Relaxed surfaces of GdCu5 (P6/mmm)

Miller indices refer to the conventional cell with roughly a = 5.0 Å, c = 4.1 Å. A slab's termination, or an adsorbate's site, needn't be the most stable one. Unless it was free, the lattice is the bulk crystal's, which may come from another functional.

A (10-10) slab (10 Cu and 2 Gd atoms, net moment 14.3 μB), relaxed in RPBE with the first 6 atoms held:
12
Lattice="4.1387 0 0 0 5.1405 0 0 0 22.7996" pbc="T T F"
Gd 0 0 6.518
Cu 2.069 2.57 6.483
Cu 0 2.57 7.944
Cu 2.069 1.285 8.666
Cu 2.069 3.855 8.666
Cu 0 0 9.408
Cu 2.069 0 10.899
Gd 0 2.57 10.937
Cu 0 0 12.545
Cu 2.069 1.332 13.023
Cu 2.069 3.809 13.023
Cu 0 2.57 13.718

A (10-10) slab with H2O added as an adsorbate (20 Cu, 4 Gd, 2 H and 1 O atoms, net moment 28.5 μB), relaxed in RPBE with the first 12 atoms held:
27
Lattice="4.1387 5.1405 0 -4.1387 5.1405 0 0 0 22.7996" pbc="T T F"
Cu 0 2.57 6.62
Cu 0 7.711 6.62
Cu -2.069 3.808 7.298
Cu 2.069 3.808 7.298
Cu -2.069 6.473 7.298
Cu 2.069 6.473 7.298
Cu 0 0 7.784
Cu 0 5.14 7.784
Gd 0 2.57 9.408
Cu -2.069 5.14 9.408
Cu 2.069 5.14 9.408
Gd 0 7.711 9.408
Cu 0 5.143 10.939
Cu 0 10.277 10.908
Cu -2.069 3.872 11.65
Cu 2.069 3.872 11.65
Cu -2.078 6.415 11.64
Cu 2.078 6.415 11.64
Cu 0 7.703 12.34
Cu 0 2.594 12.373
Cu -2.05 7.69 13.811
Cu 2.05 7.69 13.811
Gd 0 10.27 13.774
Gd 0 5.166 13.884
H -0.769 3.511 16.057
H 0.769 3.511 16.057
O 0 4.117 16.19

A (10-10) slab with H2O added as an adsorbate (20 Cu, 4 Gd, 2 H and 1 O atoms, net moment 28.4 μB), relaxed in RPBE with the first 12 atoms held:
27
Lattice="4.1387 5.1405 0 -4.1387 5.1405 0 0 0 22.7996" pbc="T T F"
Cu 0 2.57 6.62
Cu 0 7.711 6.62
Cu -2.069 3.808 7.298
Cu 2.069 3.808 7.298
Cu -2.069 6.473 7.298
Cu 2.069 6.473 7.298
Cu 0 0 7.784
Cu 0 5.14 7.784
Gd 0 2.57 9.408
Cu -2.069 5.14 9.408
Cu 2.069 5.14 9.408
Gd 0 7.711 9.408
Cu -4.126 5.14 10.931
Cu -0.013 5.14 10.93
Cu 2.069 3.873 11.603
Cu 2.069 6.422 11.577
Cu -2.069 3.872 11.698
Cu -2.069 6.417 11.694
Cu 0.001 2.586 12.373
Cu -0.001 7.728 12.372
Gd 0.008 0.027 13.832
Cu 2.069 2.747 13.813
Gd -0.01 5.168 13.831
Cu 2.069 7.478 13.804
H -2.075 3.751 15.589
O -2.075 4.762 15.672
H -2.078 4.984 16.625

A (10-10) slab with NH3 added as an adsorbate (20 Cu, 4 Gd, 3 H and 1 N atoms, net moment 28.5 μB), relaxed in RPBE with the first 12 atoms held:
28
Lattice="4.1387 5.1405 0 -4.1387 5.1405 0 0 0 22.7996" pbc="T T F"
Cu 0 2.57 6.62
Cu 0 7.711 6.62
Cu -2.069 3.808 7.298
Cu 2.069 3.808 7.298
Cu -2.069 6.473 7.298
Cu 2.069 6.473 7.298
Cu 0 0 7.784
Cu 0 5.14 7.784
Gd 0 2.57 9.408
Cu -2.069 5.14 9.408
Cu 2.069 5.14 9.408
Gd 0 7.711 9.408
Cu 0 5.142 10.903
Cu 4.138 5.139 10.931
Cu -2.063 3.865 11.643
Cu 2.062 3.865 11.645
Cu -2.067 6.41 11.651
Cu 2.066 6.41 11.653
Cu -0.001 2.545 12.368
Cu -0.001 7.723 12.354
Cu -2.079 2.585 13.824
Cu 2.077 2.581 13.824
Gd -0.003 5.137 13.759
Gd 0.001 10.27 13.87
N -0.036 0.401 16.433
H 3.298 6.149 16.624
H -3.335 6.074 16.684
H -0.096 9.867 17.049
